Relaxed surfaces of Rb2PtAs2 (Cmcm)

Miller indices refer to the conventional cell with roughly a = 6.7 Å, b = 14.6 Å, c = 6.3 Å. A slab's termination, or an adsorbate's site, needn't be the most stable one. Unless it was free, the lattice is the bulk crystal's, which may come from another functional.

A (130) slab (12 As, 6 Pt and 12 Rb atoms), relaxed in r2SCAN+rVV10 with the first 13 atoms held:
30
Lattice="6.2135 0 0 0 12.2888 0 0 0 29.0874" pbc="T T F"
As 4.66 3.674 12.323
As 1.553 8.872 12.302
Rb 1.553 1.846 12.761
Rb 1.553 5.538 13.309
As 1.553 10.82 13.74
Pt 0 8.925 14.27
Pt 3.107 8.925 14.27
As 4.66 7.029 14.799
Rb 4.66 0.023 15.231
Rb 4.66 3.715 15.779
As 1.553 1.887 16.217
As 4.66 8.977 16.237
Rb 1.553 7.149 16.675
Rb 4.66 4.172 7.511
As 1.553 3.387 8.497
As 1.553 5.557 9.601
Pt 0.031 3.745 10.43
Pt 3.076 3.745 10.43
As 4.66 1.809 10.754
Rb 4.66 6.905 11.131
Rb 4.66 10.718 11.642
Rb 1.553 10.823 17.078
As 1.553 3.883 17.626
Pt 0.016 1.949 18.195
Pt 3.09 1.949 18.195
As 4.66 0.11 18.771
Rb 4.66 5.407 18.781
As 4.66 2.09 20.184
Rb 1.553 12.212 20.464
Rb 1.553 3.624 21.011

A (100) slab (16 As, 8 Pt and 16 Rb atoms), relaxed in r2SCAN+rVV10:
40
Lattice="6.2135 0 0 0 14.5954 0 0 0 28.2086" pbc="T T F"
As 1.553 1.388 8.184
As 4.66 13.208 8.184
Rb 4.66 2.71 8.532
Rb 1.553 11.885 8.532
Rb 1.553 5.456 9.427
Rb 4.66 9.139 9.427
Pt 0 0 9.523
Pt 3.107 0 9.523
As 1.553 1.689 10.605
As 4.66 12.906 10.605
As 4.66 5.752 10.884
As 1.553 8.843 10.884
Pt 0 7.298 12.142
Pt 3.107 7.298 12.142
Rb 4.66 1.238 12.425
Rb 1.553 13.358 12.425
Rb 1.553 4.288 12.71
Rb 4.66 10.307 12.71
As 4.66 5.778 13.328
As 1.553 8.817 13.328
As 1.553 1.519 14.881
As 4.66 13.076 14.881
Rb 4.66 3.01 15.499
Rb 1.553 11.586 15.499
Rb 1.553 6.06 15.784
Rb 4.66 8.536 15.784
Pt 0 0 16.066
Pt 3.107 0 16.066
As 1.553 1.546 17.325
As 4.66 13.05 17.325
As 4.66 5.609 17.603
As 1.553 8.987 17.603
Pt 0 7.298 18.686
Pt 3.107 7.298 18.686
Rb 4.66 1.841 18.782
Rb 1.553 12.754 18.782
Rb 1.553 4.587 19.676
Rb 4.66 10.008 19.676
As 4.66 5.91 20.025
As 1.553 8.685 20.025
